Relaxed surfaces of ThSi2 (P6/mmm)

Miller indices refer to the conventional cell with roughly a = 4.1 Å, c = 4.1 Å. A slab's termination, or an adsorbate's site, needn't be the most stable one. Unless it was free, the lattice is the bulk crystal's, which may come from another functional.

A (10-11) slab (12 Si and 6 Th atoms), relaxed in r2SCAN:
18
Lattice="4.1128 0 0 2.0564 5.4934 0 0 0 30.0823" pbc="T T F"
Si 2.056 0.888 7.793
Th 4.113 3.123 8.41
Si 2.056 5.414 8.491
Si 2.056 4.058 10.513
Th 2.056 0.847 10.982
Si 4.113 3.227 11.411
Si 4.113 1.694 13.229
Th 2.056 4.048 13.682
Si 2.056 0.926 14.146
Si 4.113 4.883 15.936
Th 4.113 1.761 16.4
Si 2.056 4.114 16.853
Si 2.056 2.581 18.672
Th 4.113 4.961 19.1
Si 4.113 1.75 19.569
Si 4.113 0.395 21.591
Th 2.056 2.685 21.673
Si 4.113 4.921 22.289

A (10-10) slab (8 Si and 4 Th atoms), relaxed in r2SCAN:
12
Lattice="4.1128 0 0 0 4.1823 0 0 0 28.6799" pbc="T T F"
Si 0 2.091 7.94
Th 2.056 0 9.003
Si 0 2.091 10.22
Si 2.056 2.091 11.363
Th 0 0 12.603
Si 2.056 2.091 13.734
Si 0 2.091 14.945
Th 2.056 0 16.077
Si 0 2.091 17.317
Si 2.056 2.091 18.46
Th 0 0 19.677
Si 2.056 2.091 20.739

A (11-20) slab (16 Si and 8 Th atoms), relaxed in r2SCAN:
24
Lattice="4.1823 0 0 0 7.1236 0 0 0 30.0148" pbc="T T F"
Si 2.091 2.328 7.787
Si 2.091 4.795 7.787
Th 0 0 8.032
Si 2.091 1.204 9.863
Th 0 3.562 9.858
Si 2.091 5.92 9.863
Th 0 0 11.94
Si 2.091 2.382 11.918
Si 2.091 4.741 11.918
Si 2.091 1.188 13.981
Th 0 3.562 13.972
Si 2.091 5.936 13.981
Th 0 0 16.043
Si 2.091 2.374 16.033
Si 2.091 4.75 16.033
Si 2.091 1.18 18.097
Th 0 3.562 18.075
Si 2.091 5.944 18.097
Th 0 0 20.157
Si 2.091 2.358 20.152
Si 2.091 4.765 20.152
Th 0 3.562 21.983
Si 2.091 1.234 22.228
Si 2.091 5.89 22.228

A (21-30) slab (20 Si and 10 Th atoms), relaxed in r2SCAN:
30
Lattice="4.1823 0 0 0 10.8815 0 0 0 28.6336" pbc="T T F"
Si 2.091 9.968 7.945
Th 0 7.779 8.508
Si 2.091 5.449 8.682
Si 2.091 3.093 9.151
Th 0 0.769 9.567
Si 2.091 9.276 10.14
Si 2.091 6.93 10.522
Th 0 4.678 10.988
Si 2.091 2.43 11.407
Si 2.091 0.107 11.764
Th 0 8.56 12.34
Si 2.091 6.276 12.78
Si 2.091 3.96 13.21
Th 0 1.583 13.633
Si 2.091 10.11 13.997
Si 2.091 7.766 14.637
Th 0 5.412 15
Si 2.091 3.035 15.423
Si 2.091 0.719 15.853
Th 0 9.316 16.294
Si 2.091 6.888 16.869
Si 2.091 4.565 17.227
Th 0 2.317 17.646
Si 2.091 0.065 18.112
Si 2.091 8.601 18.494
Th 0 6.226 19.067
Si 2.091 3.903 19.483
Si 2.091 1.546 19.951
Th 0 10.098 20.125
Si 2.091 7.909 20.688

A (20-21) slab (18 Si and 9 Th atoms), relaxed in r2SCAN:
27
Lattice="4.1128 0 0 2.0564 9.0914 0 0 0 29.2744" pbc="T T F"
Si 4.113 0.832 7.888
Si 2.056 5.382 8.324
Th 4.113 7.701 8.311
Si 4.113 4.746 9.3
Th 2.056 2.407 9.646
Si 4.113 0.074 10.063
Si 4.113 8.661 11.098
Th 2.056 6.268 11.406
Si 4.113 3.931 11.567
Si 2.056 3.426 12.656
Th 4.113 1.056 12.998
Si 4.113 7.758 13.28
Si 2.056 7.288 14.397
Th 4.113 4.905 14.637
Si 2.056 2.523 14.878
Si 4.113 2.053 15.995
Th 4.113 8.754 16.277
Si 2.056 6.384 16.619
Si 4.113 5.879 17.707
Th 2.056 3.542 17.868
Si 4.113 1.149 18.176
Si 2.056 0.645 19.211
Th 2.056 7.403 19.629
Si 4.113 5.065 19.974
Th 4.113 2.11 20.963
Si 2.056 4.428 20.95
Si 4.113 8.978 21.386
